Relaxed crystal structures

TlAlSe2 (I4/mcm), relaxed in HSE06+D3:
{"group": "I4/mcm", "cell": {"a": 7.923, "c": 6.285}, "sites": [["Tl", "4a", 0, 0, 0.25], ["Al", "4b", 0, 0.5, 0.25], ["Se", "8h", 0.1617, 0.6617, 0]]}

TlScSe2 (R-3m), relaxed in HSE06+D3:
{"group": "R-3m", "cell": {"a": 3.874, "c": 22.777}, "sites": [["Tl", "3a", 0, 0, 0], ["Sc", "3b", 0, 0, 0.5], ["Se", "6c", 0, 0, 0.2325]]}

CuAlSe2 (P-4m2), relaxed in HSE06+D3:
{"group": "P-4m2", "cell": {"a": 3.865, "c": 5.605}, "sites": [["Cu", "1a", 0, 0, 0], ["Al", "1c", 0.5, 0.5, 0.5], ["Se", "2g", 0, 0.5, 0.2507]]}

TlAlSe2 (C2/m), relaxed in HSE06+D3:
{"group": "C2/m", "cell": {"a": 11.964, "b": 5.88, "c": 7.08, "beta": 116.81}, "sites": [["Tl", "4i", 0.1746, 0, 0.6234], ["Al", "4g", 0, 0.2495, 0], ["Se", "4i", 0.1735, 0, 0.0868], ["Se", "4i", 0.0381, 0.5, 0.2864]]}

CuAlSe2 (Pmc21), relaxed in HSE06+D3:
{"group": "Pmc2_1", "cell": {"a": 3.844, "b": 6.776, "c": 6.441}, "sites": [["Cu", "2a", 0, 0.3251, 0], ["Al", "2b", 0.5, 0.8386, -0.0133], ["Se", "2a", 0, 0.3387, 0.37], ["Se", "2b", 0.5, 0.836, 0.3564]]}

GaAlSe2 (P-3m1), relaxed in HSE06+D3:
{"group": "P-3m1", "cell": {"a": 3.714, "c": 15.865}, "sites": [["Al", "2d", "1/3", "2/3", 0.1718], ["Ga", "2d", "1/3", "2/3", 0.328], ["Se", "2d", "2/3", "1/3", 0.1], ["Se", "2d", "2/3", "1/3", 0.4018]]}

TlAlSe2 (I-4m2), relaxed in HSE06+D3:
{"group": "I-4m2", "cell": {"a": 3.787, "c": 13.884}, "sites": [["Tl", "2a", 0, 0, 0], ["Al", "2c", 0, 0.5, 0.25], ["Se", "4e", 0, 0, 0.355]]}

TlScSe2 (P63/mmc), relaxed in HSE06+D3:
{"group": "P6_3/mmc", "cell": {"a": 3.862, "c": 15.238}, "sites": [["Sc", "2a", 0, 0, 0], ["Tl", "2d", "1/3", "2/3", 0.75], ["Se", "4f", "1/3", "2/3", 0.0988]]}

TlGaSe2 (I-4m2), relaxed in HSE06+D3:
{"group": "I-4m2", "cell": {"a": 3.809, "c": 13.787}, "sites": [["Tl", "2a", 0, 0, 0], ["Ga", "2c", 0, 0.5, 0.25], ["Se", "4e", 0, 0, 0.3575]]}

TlInSe2 (I4/mcm), relaxed in HSE06+D3:
{"group": "I4/mcm", "cell": {"a": 7.916, "c": 6.782}, "sites": [["Tl", "4a", 0, 0, 0.25], ["In", "4b", 0, 0.5, 0.25], ["Se", "8h", 0.1761, 0.6761, 0]]}
